Relaxed structures: C2/m In2Si2O7(110) on P42/mnm GeO2(100)

2 cells of In2Si2O7(110) on 4 of GeO2(100), with [1-10] along [01-1]; the film is strained by +3.4% and −3.6% in the plane and +0.3% along its normal. The learned potential PET-MAD placed the film on the substrate, for up to three pairs of terminations. DFT then relaxed up to 6 Å on each side of the interface, with the rest of the substrate held and the rest of the film rigid, and the same atoms of each slab alone.

The interface (32 Ge, 16 In, 120 O and 16 Si atoms), relaxed in r2SCAN+rVV10:
184
Lattice="2.8753 4.3996 0 -8.6258 4.3996 0 0 0 53.76" pbc="T T F"
O -2.876 1.603 7.24
O -0.001 1.603 7.24
O -5.751 6.002 7.24
O -2.876 6.002 7.24
Ge -1.438 2.125 8.212
Ge -7.189 6.524 8.212
Ge -4.314 6.524 8.212
Ge -1.438 6.524 8.212
O -5.75 3.203 8.982
O -2.875 3.203 8.982
O 0 3.203 8.982
O -5.75 7.603 8.982
O -1.438 0.923 9.597
O -7.188 5.323 9.597
O -4.313 5.323 9.597
O -1.438 5.323 9.597
Ge 0 0.002 10.411
Ge -5.75 4.402 10.411
Ge -2.875 4.402 10.411
Ge 0 4.402 10.411
O -4.313 3.545 11.255
O -1.437 3.545 11.255
O 1.438 3.545 11.255
O -4.313 7.944 11.255
O 0 1.345 11.762
O -5.751 5.744 11.762
O -2.875 5.744 11.762
O 0 5.744 11.762
Ge -4.313 2.2 12.613
Ge -1.438 2.2 12.613
Ge 1.438 2.2 12.613
Ge -4.313 6.599 12.613
O -5.75 3.055 13.469
O -2.875 3.055 13.469
O 0 3.055 13.469
O -5.751 7.455 13.469
O -1.438 0.856 13.957
O -7.188 5.255 13.957
O -4.313 5.255 13.957
O -1.438 5.255 13.957
Ge 0 0 14.813
Ge -5.751 4.4 14.813
Ge -2.875 4.4 14.813
Ge 0 4.4 14.813
O -4.313 3.544 15.669
O -1.438 3.544 15.669
O 1.438 3.544 15.669
O -4.313 7.943 15.669
O 0 1.344 16.157
O -5.751 5.744 16.157
O -2.875 5.744 16.157
O 0 5.744 16.157
Ge -4.313 2.2 17.013
Ge -1.438 2.2 17.013
Ge 1.438 2.2 17.013
Ge -4.313 6.599 17.013
O -5.75 3.055 17.869
O -2.875 3.055 17.869
O 0 3.055 17.869
O -5.751 7.455 17.869
O -1.438 0.856 18.357
O -7.188 5.255 18.357
O -4.313 5.255 18.357
O -1.438 5.255 18.357
Ge 0 0 19.213
Ge -5.751 4.4 19.213
Ge -2.875 4.4 19.213
Ge 0 4.4 19.213
O -4.313 3.539 20.052
O -1.434 3.541 20.053
O 1.435 3.538 20.065
O -4.315 7.939 20.057
O 0.005 1.335 20.585
O -5.754 5.731 20.584
O -2.881 5.74 20.562
O 0.006 5.747 20.554
Ge -4.31 2.21 21.392
Ge -1.435 2.203 21.405
Ge -7.189 6.591 21.441
Ge -4.317 6.604 21.415
O -5.749 3.124 22.207
O -2.857 3.126 22.203
O -0.014 3.117 22.241
O -5.756 7.525 22.22
O -1.432 5.379 22.777
O -1.443 1.015 22.854
O -7.187 5.386 22.883
O -4.316 5.422 22.872
Ge -2.883 4.362 23.552
Ge 0.002 4.355 23.591
Ge -5.755 8.704 23.629
Ge -5.744 4.249 23.656
O -4.252 3.641 24.458
O 1.407 3.734 24.527
O -7.203 3.69 24.556
O -1.462 3.963 24.642
O -0.883 2.198 26.585
O -5.341 4.511 26.637
O -1.941 6.13 26.774
O -6.047 8.321 26.941
In -1.621 4.08 27.125
In -5.915 6.344 27.331
Si -4.878 3.19 27.506
Si -0.492 0.988 27.597
O -3.403 3.547 28.182
O 0.919 1.42 28.339
O -1.62 0.951 28.762
O -5.908 3.127 28.771
O -0.961 4.033 29.16
O -5.235 6.192 29.275
Si 0.345 4.674 29.911
Si -3.921 6.872 29.951
In -2.806 3.589 30.28
In -7.124 5.791 30.364
O 1.226 3.529 30.679
O -3.058 5.702 30.69
O -2.954 1.554 30.846
O -7.229 3.741 30.892
O -0.11 1.364 31.904
O -4.423 3.564 31.904
O -1.345 3.819 31.898
O -5.657 6.019 31.898
In -1.677 5.902 32.351
In -5.99 8.101 32.351
Si -0.532 2.698 32.761
Si -4.845 4.898 32.761
O 0.791 3.303 33.507
O -3.522 5.502 33.507
O -1.556 2.288 33.936
O -5.869 4.487 33.936
O -1.032 5.669 34.359
O -5.345 7.869 34.359
Si -2.586 1.877 35.105
Si -6.899 4.076 35.105
In 1.435 3.074 35.516
In -2.878 5.273 35.516
O -3.01 3.21 35.963
O 1.104 5.157 35.968
O -7.323 5.409 35.963
O -3.209 7.357 35.968
O -0.171 3.026 37.1
O -4.484 5.226 37.1
O -1.405 5.481 37.093
O -5.718 7.681 37.093
In -0.301 0.965 37.547
In -4.614 3.164 37.547
Si -0.593 4.36 37.957
Si -4.906 6.56 37.957
O 0.73 4.965 38.703
O -3.583 7.165 38.703
O -1.617 3.95 39.132
O -5.93 6.149 39.132
O 0.344 0.732 39.555
O -3.969 2.932 39.555
Si -2.647 3.539 40.301
Si -6.96 5.739 40.301
In 1.374 4.736 40.712
In -2.939 6.936 40.712
O -1.832 2.419 41.164
O 1.242 2.672 41.159
O -6.145 4.619 41.164
O -3.071 4.872 41.159
O -0.246 4.692 42.207
O -4.559 6.892 42.207
O -0.111 0.514 42.386
O -4.424 2.713 42.386
In -0.351 2.644 42.734
In -4.664 4.844 42.734
Si -0.663 5.97 43.142
Si -4.976 8.169 43.142
O -2.218 2.243 43.819
O -6.53 4.443 43.819
O -1.526 5.34 44.356
O -5.839 7.54 44.356
O 0.245 2.676 44.799
O -4.068 4.876 44.799
Si 1.676 3.058 45.549
Si -2.636 5.258 45.549
In -1.558 2.128 45.795
In -5.871 4.328 45.795
O 1.54 4.525 46.26
O -2.773 6.724 46.26
O -2.241 3.966 46.474
O -6.554 6.166 46.474

The strained slab of C2/m In2Si2O7(110) alone (16 In, 56 O and 16 Si atoms), relaxed in r2SCAN+rVV10:
88
Lattice="2.8753 4.3996 0 -8.6258 4.3996 0 0 0 33.6" pbc="T T F"
O -0.936 2.234 6.867
O -5.249 4.434 6.867
O 2.456 3.871 7.09
O -1.857 6.071 7.09
In -1.617 4.069 7.532
In -5.93 6.269 7.532
Si -0.541 0.943 7.792
Si -4.853 3.143 7.792
O -3.415 3.517 8.535
O -7.728 5.717 8.535
O -1.639 0.877 8.997
O -5.952 3.077 8.997
O -0.956 3.965 9.507
O -5.269 6.165 9.507
Si 0.364 4.634 10.194
Si -3.949 6.833 10.194
In -2.822 3.554 10.596
In -7.135 5.753 10.596
O 1.242 3.483 10.951
O -3.071 5.683 10.951
O -2.928 1.509 11.136
O -7.241 3.709 11.136
O -0.112 1.329 12.172
O -4.425 3.529 12.172
O -1.347 3.784 12.166
O -5.66 5.983 12.166
In -1.68 5.866 12.62
In -5.993 8.066 12.62
Si -0.534 2.663 13.03
Si -4.847 4.862 13.03
O 0.788 3.267 13.776
O -3.524 5.467 13.776
O -1.559 2.252 14.204
O -5.872 4.452 14.204
O -1.035 5.634 14.628
O -5.348 7.834 14.628
Si -2.588 1.841 15.374
Si -6.901 4.041 15.374
In 1.433 3.038 15.784
In -2.88 5.238 15.784
O -3.013 3.174 16.231
O 1.102 5.122 16.236
O -7.325 5.374 16.231
O -3.211 7.321 16.236
O -0.173 2.991 17.368
O -4.486 5.191 17.368
O -1.408 5.446 17.362
O -5.721 7.645 17.362
In -0.303 0.929 17.816
In -4.616 3.129 17.816
Si -0.595 4.325 18.226
Si -4.908 6.525 18.226
O 0.728 4.929 18.972
O -3.585 7.129 18.972
O -1.62 3.914 19.4
O -5.933 6.114 19.4
O 0.342 0.697 19.824
O -3.971 2.896 19.824
Si -2.649 3.503 20.57
Si -6.962 5.703 20.57
In 1.372 4.7 20.98
In -2.941 6.9 20.98
O -1.834 2.384 21.432
O 1.24 2.637 21.427
O -6.147 4.584 21.432
O -3.073 4.836 21.427
O -0.248 4.657 22.476
O -4.561 6.856 22.476
O -0.114 0.478 22.655
O -4.426 2.678 22.655
In -0.354 2.609 23.002
In -4.667 4.809 23.002
Si -0.666 5.934 23.41
Si -4.979 8.134 23.41
O -2.22 2.208 24.087
O -6.533 4.408 24.087
O -1.529 5.304 24.625
O -5.842 7.504 24.625
O 0.243 2.641 25.068
O -4.07 4.841 25.068
Si 1.674 3.023 25.818
Si -2.639 5.222 25.818
In -1.561 2.093 26.064
In -5.874 4.293 26.064
O 1.538 4.489 26.529
O -2.775 6.689 26.529
O -2.243 3.931 26.742
O -6.556 6.13 26.742
